Relaxed crystal structures

GdB3O6 (P-6c2), relaxed in r2SCAN:
{"group": "P-6c2", "cell": {"a": 7.544, "c": 6.612}, "sites": [["Gd", "2a", 0, 0, 0], ["B", "6k", 0.454, 0.235, 0.25], ["O", "6k", 0.2476, 0.1391, 0.25], ["O", "6k", 0.8769, 0.4306, 0.25]]}

GdB3O6 (R-3c), relaxed in r2SCAN:
{"group": "R-3c", "cell": {"a": 11.497, "c": 6.752}, "sites": [["Gd", "6b", 0, 0, 0], ["B", "18e", 0.2574, 0, 0.25], ["O", "18e", 0.1397, 0, 0.25], ["O", "18e", 0.637, 0, 0.25]]}

GdB3O6 (R3c), relaxed in r2SCAN:
{"group": "R3c", "cell": {"a": 10.838, "c": 6.666}, "sites": [["Gd", "6a", 0, 0, 0], ["B", "18b", 0.2756, 0.0152, 0.1979], ["O", "18b", 0.152, 0.0034, 0.2584], ["O", "18b", 0.384, 0.0364, 0.3245]]}

GdB3O6 (C2/m), relaxed in r2SCAN:
{"group": "C2/m", "cell": {"a": 6.41, "b": 11.688, "c": 6.939, "beta": 115.94}, "sites": [["Gd", "4g", 0, 0.3396, 0], ["B", "8j", 0.2507, 0.1049, 0.2863], ["B", "4i", 0.2595, 0, 0.5886], ["O", "8j", 0.2634, 0.1989, 0.181], ["O", "4i", 0.2541, 0, 0.1928], ["O", "8j", 0.2473, 0.1031, 0.484], ["O", "4i", 0.2997, 0, 0.7951]]}

GdB3O6 (P-1), relaxed in r2SCAN:
{"group": "P-1", "cell": {"a": 6.365, "b": 5.833, "c": 6.899, "alpha": 96.62, "beta": 111.21, "gamma": 72.86}, "sites": [["Gd", "2i", 0.3057, 0.3109, -0.001], ["B", "2i", 0.112, 0.2162, 0.2925], ["B", "2i", 0.3525, 0.7995, 0.2795], ["B", "2i", 0.2726, -0.034, 0.5926], ["O", "2i", 0.032, 0.4252, 0.1941], ["O", "2i", 0.4511, 0.6258, 0.1693], ["O", "2i", 0.2182, 0.0223, 0.1861], ["O", "2i", 0.1192, 0.1742, 0.4868], ["O", "2i", 0.3817, 0.7813, 0.4858], ["O", "2i", 0.3336, -0.0414, 0.7996]]}

GdB3O6 (P-1), relaxed in HSE06:
{"group": "P-1", "cell": {"a": 6.493, "b": 5.922, "c": 6.891, "alpha": 96.9, "beta": 110.78, "gamma": 71.21}, "sites": [["Gd", "2i", 0.3103, 0.3145, 0.0032], ["B", "2i", 0.1102, 0.2188, 0.2892], ["B", "2i", 0.3516, 0.8046, 0.2764], ["B", "2i", 0.2738, -0.0261, 0.5899], ["O", "2i", 0.0283, 0.4263, 0.1911], ["O", "2i", 0.4469, 0.6284, 0.1652], ["O", "2i", 0.2199, 0.0268, 0.1838], ["O", "2i", 0.1157, 0.1774, 0.4823], ["O", "2i", 0.3817, 0.7875, 0.4827], ["O", "2i", 0.3389, -0.0304, 0.7969]]}

GdB3O6 (P21/c), relaxed in r2SCAN:
{"group": "P2_1/a", "cell": {"a": 6.352, "b": 11.163, "c": 6.908, "beta": 111.44}, "sites": [["Gd", "4e", 0.3915, 0.155, 1.0018], ["B", "4e", 0.1627, 0.0954, 0.2804], ["B", "4e", 0.3083, 0.8896, 0.2907], ["B", "4e", 0.2641, 0.9803, 0.5935], ["O", "4e", 0.1315, 0.1969, 0.1711], ["O", "4e", 0.3646, 0.8008, 0.1888], ["O", "4e", 0.2264, -0.0024, 0.1861], ["O", "4e", 0.1616, 0.0809, 0.4774], ["O", "4e", 0.332, 0.8862, 0.4977], ["O", "4e", 0.3212, 0.9812, 0.8006]]}

Gd2Si3O9 (P63/mcm), relaxed in r2SCAN:
{"group": "P6_3/mcm", "cell": {"a": 6.588, "c": 10.202}, "sites": [["Gd", "4d", "1/3", "2/3", 0], ["Si", "6g", 0.2613, 0, 0.25], ["O", "6g", 0.7712, 0, 0.25], ["O", "12k", 0.3951, 0, 0.1168]]}

GdB3O6 (Cc), relaxed in r2SCAN:
{"group": "Cc", "cell": {"a": 7.066, "b": 12.336, "c": 6.587, "beta": 104.24}, "sites": [["Gd", "4a", 0.97, -0.0067, 0.002], ["B", "4a", -0.0893, 0.2282, 0.2131], ["B", "4a", 0.1553, 0.364, 0.233], ["B", "4a", 0.8454, 0.4129, 0.2979], ["O", "4a", 0.8711, 0.1216, 0.2163], ["O", "4a", 0.0892, 0.2605, 0.1822], ["O", "4a", 0.7816, 0.3075, 0.2436], ["O", "4a", 0.0395, 0.4375, 0.3096], ["O", "4a", 0.3352, 0.395, 0.2231], ["O", "4a", 0.7138, 0.488, 0.3212]]}
